Relaxed structures from a DFT study of an adlayer of C2H4 on Si-terminated MnP-type RhSi(011) (axes b < a < c)

They can include metastable forms and reference structures, such as a clean host or a free molecule. Learned potentials proposed many of the starting structures, and made any amorphous part.

A slab (C12H24Rh48Si48), relaxed in rev-vdW-DF2 with the first 48 atoms held:
132
Lattice="13.2151 0 0 -5.5688 11.9845 0 0 0 22.5" pbc="T T F"
Si 12.645 1.027 6
Si 5.431 1.414 6
Si 7.949 4.023 6
Si 0.735 4.41 6
Si 3.253 7.019 6
Si 9.255 7.406 6
Si -1.443 10.016 6
Si 4.559 10.403 6
Rh 10.353 0.718 6.726
Rh 1.421 2.201 6.726
Rh 5.657 3.714 6.726
Rh 9.94 5.197 6.726
Rh 0.961 6.71 6.726
Rh 5.244 8.194 6.726
Rh -3.735 9.707 6.726
Rh 0.548 11.19 6.726
Rh 3.475 0.243 6.992
Rh 7.711 1.756 6.992
Rh -1.221 3.239 6.992
Rh 3.015 4.752 6.992
Rh 7.298 6.235 6.992
Rh -1.681 7.748 6.992
Rh 2.602 9.231 6.992
Rh 6.838 10.744 6.992
Si 3.701 2.543 7.718
Si 9.702 2.93 7.718
Si -0.995 5.539 7.718
Si 5.006 5.926 7.718
Si 7.524 8.535 7.718
Si 0.31 8.922 7.718
Si 2.828 11.531 7.718
Si -4.386 11.918 7.718
Si 0.161 2.173 8.795
Si 6.162 2.559 8.795
Si 8.68 5.169 8.795
Si 1.466 5.556 8.795
Si 3.984 8.165 8.795
Si -3.23 8.552 8.795
Si -0.712 11.161 8.795
Si 5.289 11.548 8.795
Rh 6.848 0.35 9.521
Rh 11.084 1.863 9.521
Rh 2.152 3.346 9.521
Rh 6.388 4.859 9.521
Rh -2.544 6.343 9.521
Rh 1.692 7.856 9.521
Rh 5.975 9.339 9.521
Rh -3.004 10.852 9.521
Rh 3.74 5.925 9.719
Rh -0.957 8.919 9.716
Rh 4.248 1.425 9.76
Rh 8.45 2.954 9.762
Rh -0.445 4.416 9.758
Rh 8.07 7.415 9.772
Rh 3.37 10.415 9.776
Rh 7.577 11.94 9.759
Si 9.115 0.736 10.481
Si 1.955 1.082 10.472
Si 4.418 3.73 10.476
Si 10.475 4.082 10.478
Si -0.271 6.724 10.478
Si 5.759 7.064 10.469
Si 8.252 9.723 10.483
Si 1.061 10.058 10.467
Si 5.569 0.36 11.651
Si 11.592 0.734 11.668
Si 0.923 3.333 11.668
Si 6.898 3.728 11.672
Si 9.453 6.341 11.678
Si 2.236 6.745 11.686
Si 4.709 9.361 11.662
Si -2.466 9.742 11.683
Rh 3.246 0.106 12.182
Rh 7.672 1.478 12.198
Rh 11.769 3.097 12.177
Rh 2.99 4.502 12.181
Rh 7.09 6.087 12.201
Rh -1.691 7.5 12.182
Rh 2.393 9.09 12.215
Rh 6.814 10.469 12.196
Rh 4.483 7.084 12.443
Rh -0.221 10.075 12.437
Rh 0.572 1.075 12.472
Rh 4.979 2.482 12.483
Rh 9.096 4.074 12.477
Rh 0.308 5.464 12.472
Rh 8.84 8.477 12.499
Rh 4.123 11.488 12.506
Si 6.499 8.247 13.052
Si 1.781 11.241 13.07
Si 9.869 1.932 13.231
Si 2.703 2.249 13.237
Si 5.152 4.905 13.222
Si -1.971 5.254 13.221
Si 0.473 7.892 13.228
Si -4.199 10.914 13.239
C 0.562 1.775 14.557
H 6.657 2.478 14.596
H -0.154 2.604 14.604
C 5.606 2.787 14.563
C 9.113 4.765 14.562
H 1.992 5.462 14.609
H 8.401 5.597 14.623
C 0.936 5.755 14.555
H -2.607 8.577 14.601
C -3.68 8.792 14.559
H 5.895 11.574 14.584
C 4.826 11.81 14.562
C 10.091 1.237 14.997
C 1.956 2.179 14.99
C 5.403 4.226 14.984
C 10.515 5.166 14.981
C 0.708 7.19 14.983
H 8.958 7.983 15.028
C -4.015 10.197 15
H 4.241 11.01 15.035
H 0.151 0.888 15.06
H 4.972 2.045 15.069
H 8.705 3.881 15.073
H 0.305 5.004 15.05
H 9.121 1.319 15.516
H 2.473 1.381 15.548
H 4.469 4.38 15.548
H 11.032 4.364 15.533
H 6.243 4.671 15.539
H -0.232 7.321 15.542
H 1.538 7.642 15.545
H 8.219 10.254 15.5
H 10.879 1.715 15.598
H 2.005 3.117 15.564
H -2.645 6.099 15.562
H -3.245 10.681 15.62

A slab (C12H24Rh48Si48), relaxed in rev-vdW-DF2 with the first 48 atoms held:
132
Lattice="13.2151 0 0 -5.5688 11.9845 0 0 0 22.5" pbc="T T F"
Si 12.645 1.027 6
Si 5.431 1.414 6
Si 7.949 4.023 6
Si 0.735 4.41 6
Si 3.253 7.019 6
Si 9.255 7.406 6
Si -1.443 10.016 6
Si 4.559 10.403 6
Rh 10.353 0.718 6.726
Rh 1.421 2.201 6.726
Rh 5.657 3.714 6.726
Rh 9.94 5.197 6.726
Rh 0.961 6.71 6.726
Rh 5.244 8.194 6.726
Rh -3.735 9.707 6.726
Rh 0.548 11.19 6.726
Rh 3.475 0.243 6.992
Rh 7.711 1.756 6.992
Rh -1.221 3.239 6.992
Rh 3.015 4.752 6.992
Rh 7.298 6.235 6.992
Rh -1.681 7.748 6.992
Rh 2.602 9.231 6.992
Rh 6.838 10.744 6.992
Si 3.701 2.543 7.718
Si 9.702 2.93 7.718
Si -0.995 5.539 7.718
Si 5.006 5.926 7.718
Si 7.524 8.535 7.718
Si 0.31 8.922 7.718
Si 2.828 11.531 7.718
Si -4.386 11.918 7.718
Si 0.161 2.173 8.795
Si 6.162 2.559 8.795
Si 8.68 5.169 8.795
Si 1.466 5.556 8.795
Si 3.984 8.165 8.795
Si -3.23 8.552 8.795
Si -0.712 11.161 8.795
Si 5.289 11.548 8.795
Rh 6.848 0.35 9.521
Rh 11.084 1.863 9.521
Rh 2.152 3.346 9.521
Rh 6.388 4.859 9.521
Rh -2.544 6.343 9.521
Rh 1.692 7.856 9.521
Rh 5.975 9.339 9.521
Rh -3.004 10.852 9.521
Rh 8.433 2.926 9.719
Rh -0.959 8.918 9.719
Rh 4.25 1.43 9.763
Rh -0.45 4.415 9.771
Rh 3.758 5.952 9.763
Rh 8.073 7.422 9.763
Rh 3.373 10.407 9.771
Rh 7.582 11.944 9.762
Si 9.116 0.729 10.473
Si 1.958 1.082 10.481
Si 4.428 3.735 10.487
Si 10.451 4.069 10.462
Si -0.276 6.722 10.472
Si 5.781 7.074 10.481
Si 8.251 9.727 10.487
Si 1.06 10.061 10.462
Si 5.577 0.369 11.653
Si 11.599 0.729 11.664
Si 0.925 3.337 11.677
Si 6.925 3.753 11.692
Si 9.4 6.361 11.653
Si 2.207 6.721 11.664
Si 4.748 9.33 11.677
Si -2.467 9.745 11.692
Rh 3.253 0.11 12.188
Rh 7.69 1.5 12.191
Rh -1.435 3.087 12.196
Rh 2.988 4.482 12.187
Rh 7.076 6.102 12.188
Rh -1.701 7.492 12.191
Rh 2.389 9.079 12.196
Rh 6.811 10.474 12.187
Rh 9.174 4.089 12.437
Rh -0.218 10.081 12.438
Rh 0.579 1.075 12.483
Rh 4.997 2.488 12.489
Rh 0.305 5.474 12.493
Rh 4.402 7.068 12.482
Rh 8.821 8.481 12.489
Rh 4.129 11.467 12.494
Si -2.029 5.254 13.043
Si 1.794 11.246 13.044
Si 9.861 1.914 13.221
Si 2.717 2.249 13.244
Si 5.182 4.914 13.241
Si 0.47 7.906 13.221
Si 6.54 8.241 13.244
Si -4.21 10.907 13.241
C 1.017 5.777 14.547
C 4.84 11.77 14.548
C 0.585 1.768 14.568
H 6.673 2.523 14.618
H -0.131 2.597 14.625
C 5.613 2.798 14.574
H 2.082 5.521 14.583
C 4.408 7.761 14.569
H -2.721 8.512 14.619
H 3.69 8.588 14.626
C -3.78 8.789 14.575
H 5.906 11.515 14.583
C 10.125 1.206 14.974
C 1.98 2.171 15
C 5.363 4.226 15.009
H 0.416 4.995 15.031
C 0.733 7.197 14.974
C 5.803 8.165 15
C -4.028 10.219 15.009
H 4.24 10.988 15.032
H 0.177 0.877 15.066
H 4.994 2.03 15.061
H 4.002 6.867 15.065
H 8.815 8.024 15.062
H 9.17 1.301 15.516
H 4.404 4.342 15.541
H -0.222 7.293 15.515
H 8.229 10.337 15.54
H 2.497 1.371 15.554
H 10.928 1.689 15.55
H 2.028 3.108 15.578
H 6.174 4.673 15.604
H 6.32 7.365 15.555
H 1.536 7.681 15.551
H 5.852 9.102 15.576
H -3.216 10.665 15.602

A slab (C14H28Rh48Si48), relaxed in rev-vdW-DF2 with the first 48 atoms held:
138
Lattice="13.2151 0 0 -5.5688 11.9845 0 0 0 22.5" pbc="T T F"
Si 12.645 1.027 6
Si 5.431 1.414 6
Si 7.949 4.023 6
Si 0.735 4.41 6
Si 3.253 7.019 6
Si 9.255 7.406 6
Si -1.443 10.016 6
Si 4.559 10.403 6
Rh 10.353 0.718 6.726
Rh 1.421 2.201 6.726
Rh 5.657 3.714 6.726
Rh 9.94 5.197 6.726
Rh 0.961 6.71 6.726
Rh 5.244 8.194 6.726
Rh -3.735 9.707 6.726
Rh 0.548 11.19 6.726
Rh 3.475 0.243 6.992
Rh 7.711 1.756 6.992
Rh -1.221 3.239 6.992
Rh 3.015 4.752 6.992
Rh 7.298 6.235 6.992
Rh -1.681 7.748 6.992
Rh 2.602 9.231 6.992
Rh 6.838 10.744 6.992
Si 3.701 2.543 7.718
Si 9.702 2.93 7.718
Si -0.995 5.539 7.718
Si 5.006 5.926 7.718
Si 7.524 8.535 7.718
Si 0.31 8.922 7.718
Si 2.828 11.531 7.718
Si -4.386 11.918 7.718
Si 0.161 2.173 8.795
Si 6.162 2.559 8.795
Si 8.68 5.169 8.795
Si 1.466 5.556 8.795
Si 3.984 8.165 8.795
Si -3.23 8.552 8.795
Si -0.712 11.161 8.795
Si 5.289 11.548 8.795
Rh 6.848 0.35 9.521
Rh 11.084 1.863 9.521
Rh 2.152 3.346 9.521
Rh 6.388 4.859 9.521
Rh -2.544 6.343 9.521
Rh 1.692 7.856 9.521
Rh 5.975 9.339 9.521
Rh -3.004 10.852 9.521
Rh -0.956 8.921 9.719
Rh 4.249 1.429 9.763
Rh 8.45 2.954 9.761
Rh -0.445 4.415 9.759
Rh 3.759 5.954 9.765
Rh 8.075 7.416 9.762
Rh 3.374 10.41 9.774
Rh 7.581 11.944 9.761
Si 9.115 0.733 10.478
Si 1.958 1.081 10.477
Si 4.417 3.734 10.482
Si 10.475 4.08 10.474
Si -0.28 6.723 10.474
Si 5.783 7.075 10.484
Si 8.249 9.725 10.483
Si 1.062 10.059 10.467
Si 5.567 0.361 11.654
Si 11.593 0.729 11.665
Si 0.91 3.328 11.67
Si 6.894 3.729 11.675
Si 9.44 6.331 11.672
Si 2.205 6.72 11.67
Si 4.745 9.331 11.679
Si -2.465 9.742 11.689
Rh 3.245 0.103 12.187
Rh 7.675 1.476 12.193
Rh 11.761 3.091 12.174
Rh 2.974 4.478 12.183
Rh 7.073 6.091 12.183
Rh -1.703 7.497 12.178
Rh 2.388 9.077 12.2
Rh 6.814 10.473 12.182
Rh -0.22 10.073 12.44
Rh 0.572 1.07 12.476
Rh 4.979 2.482 12.486
Rh 9.09 4.069 12.471
Rh 0.29 5.46 12.473
Rh 4.401 7.065 12.481
Rh 8.828 8.463 12.475
Rh 4.127 11.468 12.496
Si 1.788 11.239 13.052
Si 9.869 1.919 13.227
Si 2.698 2.244 13.243
Si 5.16 4.908 13.229
Si -1.988 5.248 13.221
Si 0.456 7.887 13.221
Si 6.545 8.245 13.226
Si -4.213 10.894 13.238
C 0.564 1.769 14.56
H 6.654 2.487 14.607
H -0.154 2.597 14.608
C 5.6 2.788 14.569
C 9.088 4.767 14.554
H 1.981 5.444 14.601
H 8.378 5.602 14.604
C 0.928 5.749 14.552
C 4.42 7.753 14.565
H -2.706 8.485 14.617
H 3.709 8.586 14.627
C -3.766 8.757 14.561
H 5.897 11.533 14.594
C 4.829 11.777 14.555
C 10.097 1.21 14.987
C 1.957 2.171 14.997
C 5.384 4.225 14.996
C 10.488 5.165 14.978
C 0.716 7.189 14.974
C 5.82 8.15 14.988
C -4.024 10.186 14.998
H 4.235 10.989 15.037
H 0.153 0.878 15.057
H 4.97 2.041 15.072
H 8.673 3.885 15.064
H 0.293 5.009 15.06
H 4.01 6.866 15.07
H 8.831 7.992 15.053
H 9.131 1.291 15.511
H 4.44 4.364 15.549
H 11.002 4.361 15.532
H -0.219 7.332 15.541
H 6.338 7.344 15.535
H 1.552 7.636 15.534
H 8.232 10.293 15.531
H 2.472 1.372 15.554
H 10.888 1.685 15.588
H 2.004 3.108 15.573
H 6.213 4.663 15.573
H -2.671 6.098 15.56
H 5.876 9.081 15.573
H -3.217 10.634 15.596

A slab (C14H28Rh48Si48), relaxed in rev-vdW-DF2 with the first 48 atoms held:
138
Lattice="13.2151 0 0 -5.5688 11.9845 0 0 0 22.5" pbc="T T F"
Si 12.645 1.027 6
Si 5.431 1.414 6
Si 7.949 4.023 6
Si 0.735 4.41 6
Si 3.253 7.019 6
Si 9.255 7.406 6
Si -1.443 10.016 6
Si 4.559 10.403 6
Rh 10.353 0.718 6.726
Rh 1.421 2.201 6.726
Rh 5.657 3.714 6.726
Rh 9.94 5.197 6.726
Rh 0.961 6.71 6.726
Rh 5.244 8.194 6.726
Rh -3.735 9.707 6.726
Rh 0.548 11.19 6.726
Rh 3.475 0.243 6.992
Rh 7.711 1.756 6.992
Rh -1.221 3.239 6.992
Rh 3.015 4.752 6.992
Rh 7.298 6.235 6.992
Rh -1.681 7.748 6.992
Rh 2.602 9.231 6.992
Rh 6.838 10.744 6.992
Si 3.701 2.543 7.718
Si 9.702 2.93 7.718
Si -0.995 5.539 7.718
Si 5.006 5.926 7.718
Si 7.524 8.535 7.718
Si 0.31 8.922 7.718
Si 2.828 11.531 7.718
Si -4.386 11.918 7.718
Si 0.161 2.173 8.795
Si 6.162 2.559 8.795
Si 8.68 5.169 8.795
Si 1.466 5.556 8.795
Si 3.984 8.165 8.795
Si -3.23 8.552 8.795
Si -0.712 11.161 8.795
Si 5.289 11.548 8.795
Rh 6.848 0.35 9.521
Rh 11.084 1.863 9.521
Rh 2.152 3.346 9.521
Rh 6.388 4.859 9.521
Rh -2.544 6.343 9.521
Rh 1.692 7.856 9.521
Rh 5.975 9.339 9.521
Rh -3.004 10.852 9.521
Rh 8.055 7.384 9.723
Rh -0.958 8.908 9.749
Rh 4.224 1.385 9.757
Rh 8.436 2.91 9.752
Rh -0.47 4.384 9.751
Rh 3.739 5.915 9.76
Rh 3.351 10.373 9.753
Rh 7.561 11.903 9.751
Si 9.104 0.712 10.473
Si 1.95 1.062 10.471
Si 4.406 3.708 10.463
Si 10.473 4.059 10.47
Si -0.291 6.709 10.474
Si 5.776 7.072 10.457
Si 8.231 9.701 10.475
Si 1.075 10.053 10.474
Si 5.65 0.398 11.646
Si 11.632 0.793 11.639
Si 0.964 3.388 11.636
Si 6.992 3.772 11.642
Si 2.235 6.797 11.648
Si 4.778 9.38 11.643
Si -2.465 9.782 11.64
Si 9.457 6.372 11.66
Rh 7.13 6.12 12.216
Rh 3.363 0.091 12.322
Rh 7.632 1.58 12.319
Rh -1.323 3.083 12.312
Rh 2.92 4.591 12.326
Rh -1.773 7.575 12.301
Rh 2.483 9.087 12.324
Rh 6.753 10.575 12.308
Rh 0.702 1.106 12.404
Rh 4.976 2.612 12.42
Rh 9.232 4.093 12.408
Rh 0.278 5.593 12.41
Rh 4.517 7.118 12.414
Rh 8.793 8.581 12.411
Rh -0.181 10.099 12.403
Rh 4.105 11.583 12.409
Si 5.237 4.921 13.015
Si 9.893 1.895 13.223
Si 2.697 2.266 13.221
Si -2.003 5.263 13.219
Si 0.477 7.898 13.217
Si 6.532 8.258 13.239
Si -4.21 10.885 13.22
Si 1.821 11.258 13.223
C 7.037 1.475 14.443
C 12.049 2.487 14.431
C 2.233 4.467 14.423
C -2.376 7.467 14.426
C 6.137 10.483 14.427
C -2.057 11.475 14.44
H -0.464 1.633 14.487
H 5.972 1.762 14.496
H 1.151 4.698 14.463
H -3.447 7.736 14.484
H 3.329 7.666 14.524
C 2.618 8.508 14.453
H -1.355 10.622 14.495
H 5.069 10.769 14.475
C 10.661 2.079 14.946
C 2.502 3.05 14.941
H 2.771 5.266 14.947
C -2.157 6.038 14.944
C 1.227 8.088 14.95
C 6.339 9.055 14.947
C -3.447 11.064 14.948
C 7.236 0.04 14.951
H 3.965 0.333 14.979
H 7.618 2.24 14.973
H -0.711 3.33 14.967
H -1.804 8.239 14.958
H 3.055 9.362 14.988
H 6.711 11.252 14.961
H 10.17 2.917 15.469
H 3.47 2.998 15.466
H -1.194 5.948 15.474
H 0.723 8.917 15.475
H 7.291 8.957 15.494
H -3.938 11.895 15.48
H 2.627 11.917 15.484
H 10.661 1.199 15.608
H 1.715 2.648 15.599
H 10.254 5.666 15.598
H 1.228 7.203 15.606
H 5.524 8.681 15.588
H -3.446 10.177 15.601
H 0.857 11.659 15.603

A slab (C14H28Rh48Si48), relaxed in rev-vdW-DF2 with the first 48 atoms held:
138
Lattice="13.2151 0 0 -5.5688 11.9845 0 0 0 22.5" pbc="T T F"
Si 12.645 1.027 6
Si 5.431 1.414 6
Si 7.949 4.023 6
Si 0.735 4.41 6
Si 3.253 7.019 6
Si 9.255 7.406 6
Si -1.443 10.016 6
Si 4.559 10.403 6
Rh 10.353 0.718 6.726
Rh 1.421 2.201 6.726
Rh 5.657 3.714 6.726
Rh 9.94 5.197 6.726
Rh 0.961 6.71 6.726
Rh 5.244 8.194 6.726
Rh -3.735 9.707 6.726
Rh 0.548 11.19 6.726
Rh 3.475 0.243 6.992
Rh 7.711 1.756 6.992
Rh -1.221 3.239 6.992
Rh 3.015 4.752 6.992
Rh 7.298 6.235 6.992
Rh -1.681 7.748 6.992
Rh 2.602 9.231 6.992
Rh 6.838 10.744 6.992
Si 3.701 2.543 7.718
Si 9.702 2.93 7.718
Si -0.995 5.539 7.718
Si 5.006 5.926 7.718
Si 7.524 8.535 7.718
Si 0.31 8.922 7.718
Si 2.828 11.531 7.718
Si -4.386 11.918 7.718
Si 0.161 2.173 8.795
Si 6.162 2.559 8.795
Si 8.68 5.169 8.795
Si 1.466 5.556 8.795
Si 3.984 8.165 8.795
Si -3.23 8.552 8.795
Si -0.712 11.161 8.795
Si 5.289 11.548 8.795
Rh 6.848 0.35 9.521
Rh 11.084 1.863 9.521
Rh 2.152 3.346 9.521
Rh 6.388 4.859 9.521
Rh -2.544 6.343 9.521
Rh 1.692 7.856 9.521
Rh 5.975 9.339 9.521
Rh -3.004 10.852 9.521
Rh 8.462 2.972 9.73
Rh -0.946 8.933 9.734
Rh 3.344 10.352 9.698
Rh 4.256 1.43 9.771
Rh -0.451 4.411 9.775
Rh 3.759 5.957 9.761
Rh 8.081 7.418 9.764
Rh 7.585 11.952 9.765
Si 9.121 0.73 10.366
Si 1.961 1.085 10.48
Si 4.41 3.737 10.481
Si 10.478 4.064 10.52
Si -0.28 6.727 10.483
Si 5.789 7.072 10.482
Si 8.255 9.729 10.483
Si 1.063 10.062 10.523
Si 5.617 0.356 11.73
Si 11.581 0.751 11.724
Si 0.885 3.336 11.683
Si 6.9 3.766 11.658
Si 9.449 6.318 11.686
Si 2.197 6.752 11.677
Si 4.763 9.31 11.668
Si -2.423 9.755 11.704
Rh 7.653 1.522 12.025
Rh 3.267 0.117 12.19
Rh 11.738 3.077 12.246
Rh 2.967 4.495 12.181
Rh 7.081 6.107 12.193
Rh -1.69 7.511 12.196
Rh 2.4 9.119 12.235
Rh 6.814 10.491 12.177
Rh 4.093 11.482 12.233
Rh 0.581 1.071 12.483
Rh 4.985 2.505 12.484
Rh 9.085 4.041 12.526
Rh 0.292 5.473 12.487
Rh 4.396 7.074 12.475
Rh 8.839 8.471 12.473
Rh -0.173 10.132 12.517
Si 2.703 2.261 13.233
Si 5.156 4.926 13.227
Si 0.478 7.917 13.246
Si 6.552 8.271 13.23
Si -4.204 10.892 13.232
Si 9.692 1.742 13.302
Si -1.986 5.252 13.251
Si 1.942 11.364 13.299
C 0.584 1.77 14.562
H -0.138 2.595 14.611
H 6.68 2.577 14.578
C 5.618 2.839 14.561
C 9.089 4.793 14.571
H 1.995 5.451 14.604
H 8.39 5.638 14.606
C 0.94 5.75 14.563
C 4.4 7.783 14.55
H -2.707 8.476 14.623
H 3.706 8.632 14.607
C -3.764 8.762 14.564
C 1.976 2.179 14.994
C 5.363 4.262 15.002
C 10.488 5.176 15.008
C 0.722 7.185 14.992
C 5.807 8.155 14.982
C -4.008 10.193 14.996
C 8.032 0.038 15.063
H 0.175 0.876 15.055
C 9.303 0.961 15.055
H 5.013 2.064 15.053
H 8.654 3.917 15.077
H 0.314 5.002 15.072
H 3.966 6.909 15.058
H 8.823 8.004 15.054
H 10.193 0.373 15.339
H 7.166 0.59 15.466
H 2.5 1.379 15.543
H 4.405 4.379 15.534
H -0.219 7.321 15.55
H 6.305 7.334 15.524
H 8.251 10.313 15.531
H 2.022 3.114 15.574
H 10.993 4.361 15.553
H 6.173 4.714 15.594
H -2.668 6.105 15.596
H 1.55 7.628 15.567
H 5.872 9.078 15.579
H -3.193 10.64 15.586
H 2.626 11.162 15.735
H 9.197 1.753 15.818

A slab (C14H28Rh48Si48), relaxed in rev-vdW-DF2 with the first 48 atoms held:
138
Lattice="13.2151 0 0 -5.5688 11.9845 0 0 0 22.5" pbc="T T F"
Si 12.645 1.027 6
Si 5.431 1.414 6
Si 7.949 4.023 6
Si 0.735 4.41 6
Si 3.253 7.019 6
Si 9.255 7.406 6
Si -1.443 10.016 6
Si 4.559 10.403 6
Rh 10.353 0.718 6.726
Rh 1.421 2.201 6.726
Rh 5.657 3.714 6.726
Rh 9.94 5.197 6.726
Rh 0.961 6.71 6.726
Rh 5.244 8.194 6.726
Rh -3.735 9.707 6.726
Rh 0.548 11.19 6.726
Rh 3.475 0.243 6.992
Rh 7.711 1.756 6.992
Rh -1.221 3.239 6.992
Rh 3.015 4.752 6.992
Rh 7.298 6.235 6.992
Rh -1.681 7.748 6.992
Rh 2.602 9.231 6.992
Rh 6.838 10.744 6.992
Si 3.701 2.543 7.718
Si 9.702 2.93 7.718
Si -0.995 5.539 7.718
Si 5.006 5.926 7.718
Si 7.524 8.535 7.718
Si 0.31 8.922 7.718
Si 2.828 11.531 7.718
Si -4.386 11.918 7.718
Si 0.161 2.173 8.795
Si 6.162 2.559 8.795
Si 8.68 5.169 8.795
Si 1.466 5.556 8.795
Si 3.984 8.165 8.795
Si -3.23 8.552 8.795
Si -0.712 11.161 8.795
Si 5.289 11.548 8.795
Rh 6.848 0.35 9.521
Rh 11.084 1.863 9.521
Rh 2.152 3.346 9.521
Rh 6.388 4.859 9.521
Rh -2.544 6.343 9.521
Rh 1.692 7.856 9.521
Rh 5.975 9.339 9.521
Rh -3.004 10.852 9.521
Rh -0.484 4.359 9.729
Rh 3.736 5.915 9.743
Rh 8.047 7.376 9.743
Rh -0.954 8.939 9.671
Rh 3.35 10.375 9.735
Rh 7.559 11.909 9.742
Rh 4.229 1.386 9.753
Rh 8.444 2.925 9.763
Si -0.267 6.721 10.371
Si 9.102 0.712 10.482
Si 1.949 1.058 10.472
Si 4.414 3.717 10.47
Si 10.46 4.07 10.525
Si 5.771 7.059 10.47
Si 8.22 9.709 10.458
Si 1.071 10.04 10.512
Si 11.619 0.814 11.647
Si 0.964 3.355 11.635
Si -2.458 9.793 11.645
Si 5.667 0.373 11.658
Si 6.981 3.803 11.652
Si 9.496 6.41 11.702
Si 2.231 6.814 11.732
Si 4.72 9.377 11.671
Rh -1.709 7.589 12.02
Rh 3.361 0.097 12.31
Rh 7.638 1.599 12.323
Rh -1.33 3.107 12.339
Rh 2.943 4.572 12.296
Rh 0.297 5.55 12.259
Rh 7.195 6.095 12.309
Rh 2.403 9.11 12.279
Rh 6.731 10.579 12.29
Rh 0.694 1.106 12.408
Rh 5 2.594 12.394
Rh 4.518 7.096 12.403
Rh 8.788 8.597 12.384
Rh 4.092 11.591 12.426
Rh 9.268 4.173 12.505
Rh -0.191 10.1 12.465
Si 9.894 1.918 13.243
Si 2.719 2.267 13.21
Si 5.196 4.897 13.206
Si 6.503 8.272 13.213
Si -4.216 10.876 13.211
Si -1.869 5.46 13.284
Si 0.313 7.82 13.31
Si 1.827 11.237 13.287
C 7.011 1.523 14.435
C -1.151 2.481 14.438
C 2.33 4.445 14.421
C 7.359 5.497 14.423
C 6.142 10.476 14.419
C -2.068 11.493 14.434
H -0.457 1.621 14.485
H 5.939 1.797 14.473
H 8.062 4.642 14.491
H 1.255 4.679 14.454
H -1.357 10.647 14.503
H 5.071 10.744 14.484
C 2.579 3.024 14.942
C 5.968 5.086 14.931
H 2.874 5.24 14.948
C 6.366 9.048 14.937
C -3.455 11.069 14.939
H 6.716 11.249 14.946
C 7.222 0.103 14.974
H 3.941 0.36 14.97
C 10.679 2.08 14.966
H 7.571 2.303 14.967
H -0.681 3.322 14.965
H 7.816 6.341 14.956
C -1.432 6.178 15.051
C -0.172 7.118 15.07
H -2.326 6.748 15.355
H 8.181 0.018 15.511
H 3.554 2.946 15.451
H 10.201 2.917 15.502
H 5.475 5.924 15.452
H 0.7 6.572 15.467
H 7.336 8.958 15.453
H -3.954 11.896 15.47
H 10.68 1.192 15.619
H 1.794 2.642 15.613
H 5.968 4.208 15.595
H 5.57 8.677 15.602
H -3.448 10.181 15.59
H 0.848 11.726 15.634
H -1.308 5.368 15.792
H -0.345 7.965 15.757
